Relaxed point defects in Ni8GeSi7 (P-1)

Each is one defect in a periodic cell, named by the atoms that it adds and removes. Nearby atoms may have rearranged, and its site needn't be the most stable one. Unless it was free, the lattice is the bulk crystal's, which may come from another functional.

One Ge vacancy (Ge3Ni32Si28), relaxed in r2SCAN:
63
Lattice="4.0966 -3.815 6.7168 -4.0993 3.8187 6.717 -6.9944 -7.5207 -0.001" pbc="T T T"
Si -3.203 -2.783 0.841
Si -6.697 -6.495 0.863
Ni -8.25 -6.347 2.471
Ni -5.989 -4.944 2.514
Si -3.777 -4.773 2.527
Ni -4.805 -2.622 2.518
Ni -2.558 -1.23 2.48
Si -0.302 -0.96 2.509
Si -6.422 -3.4 4.12
Ni -5.711 -8.658 4.201
Ge -2.211 -7.206 4.209
Si -6.725 -6.469 4.161
Ni -4.471 -6.348 4.226
Ni -2.225 -4.885 4.247
Si 1.296 -3.41 4.209
Si -3.215 -2.759 4.201
Ni -0.945 -2.538 4.235
Ge -2.796 0.41 4.174
Si -8.265 -4.059 5.825
Ni -1.964 -8.77 5.94
Si -4.195 -7.894 5.946
Ni -0.69 -6.421 5.929
Ni -8.255 -6.337 5.901
Ni 1.543 -4.987 5.875
Ni -6.068 -4.922 5.854
Si -3.816 -4.748 5.88
Si -0.655 -4.139 5.897
Ni -4.816 -2.615 5.859
Ni 2.81 -2.645 5.894
Ni -2.552 -1.204 5.916
Si -0.294 -0.976 5.888
Si -4.776 -0.34 5.871
Ni -5.72 -8.676 7.516
Ni -4.432 -6.269 7.53
Ni -2.207 -4.928 7.542
Ni -9.801 -4.845 7.541
Si -6.339 -3.39 7.541
Si -3.202 -2.78 7.548
Ni -8.531 -2.534 7.54
Ni -6.32 -1.12 7.523
Si -2.807 0.403 7.546
Ni -5.041 1.276 7.508
Si -2.325 -7.213 7.63
Si -6.67 -6.552 7.562
Si 1.266 -3.413 7.576
Ni -0.953 -2.584 7.57
Ni -6.053 -4.98 9.194
Si -3.788 -4.789 9.228
Si -0.699 -4.168 9.228
Si -8.288 -4.09 9.228
Ni -4.766 -2.64 9.196
Ni -2.492 -1.172 9.238
Si -0.21 -0.999 9.245
Ge -4.778 -0.322 9.232
Ni -1.293 1.162 9.235
Si -6.681 -6.523 10.913
Ni -4.435 -6.263 10.934
Ni -2.213 -4.925 10.918
Si -3.223 -2.767 10.915
Ni -0.987 -2.58 10.915
Ni -5.716 -8.62 10.967
Si -3.807 -4.751 12.593
Si -0.299 -0.969 12.582

One Si vacancy (Ge4Ni32Si27), relaxed in r2SCAN:
63
Lattice="4.0966 -3.815 6.7168 -4.0993 3.8187 6.717 -6.9944 -7.5207 -0.001" pbc="T T T"
Si -6.683 -6.552 0.827
Si -3.191 -2.783 0.831
Ni -6.019 -5.034 2.469
Si -3.805 -4.741 2.527
Ni -4.768 -2.613 2.458
Ni -2.535 -1.21 2.48
Si -0.279 -1.007 2.505
Ni -1.261 1.129 2.47
Ni -5.702 -8.676 4.196
Ge -2.202 -7.199 4.201
Si -6.704 -6.504 4.186
Ni -4.467 -6.334 4.196
Ni -2.238 -4.877 4.243
Si 1.269 -3.415 4.205
Si -3.295 -2.742 4.205
Ni -0.979 -2.55 4.237
Ge -2.792 0.395 4.198
Si -8.171 -4.056 5.816
Si -4.179 -7.903 5.897
Ni -0.666 -6.413 5.91
Ni -6.067 -5.007 5.882
Ni 1.536 -4.993 5.859
Si -3.836 -4.727 5.875
Si -0.671 -4.136 5.888
Ni -4.779 -2.608 5.943
Ni 2.786 -2.649 5.895
Ni -2.535 -1.205 5.924
Si -0.283 -0.988 5.89
Si -4.784 -0.36 5.859
Ni -1.264 1.175 5.906
Ni -1.961 -8.773 5.952
Ni -4.428 -6.324 7.529
Ni -9.779 -4.853 7.522
Si -6.327 -3.404 7.492
Ni -8.524 -2.543 7.543
Ni -6.331 -1.125 7.519
Si -2.819 0.396 7.535
Ni -5.04 1.265 7.493
Ni -5.7 -8.674 7.564
Si -2.207 -7.199 7.6
Si -6.685 -6.534 7.557
Ni -2.208 -4.929 7.555
Si 1.255 -3.434 7.565
Si -3.187 -2.787 7.558
Ni -0.939 -2.584 7.585
Ni -6.059 -4.961 9.174
Si -8.279 -4.088 9.215
Ni -4.759 -2.651 9.186
Ni -2.525 -1.181 9.243
Si -0.278 -0.979 9.248
Ge -4.802 -0.326 9.23
Ni -1.307 1.165 9.227
Ge -4.061 -7.86 9.334
Si -3.782 -4.815 9.259
Si -0.695 -4.18 9.255
Si -6.735 -6.49 10.923
Ni -2.224 -4.913 10.919
Si -3.206 -2.795 10.906
Ni -0.966 -2.555 10.915
Ni -5.718 -8.617 10.953
Ni -4.524 -6.284 10.967
Si -3.79 -4.78 12.573
Si -0.305 -0.968 12.589
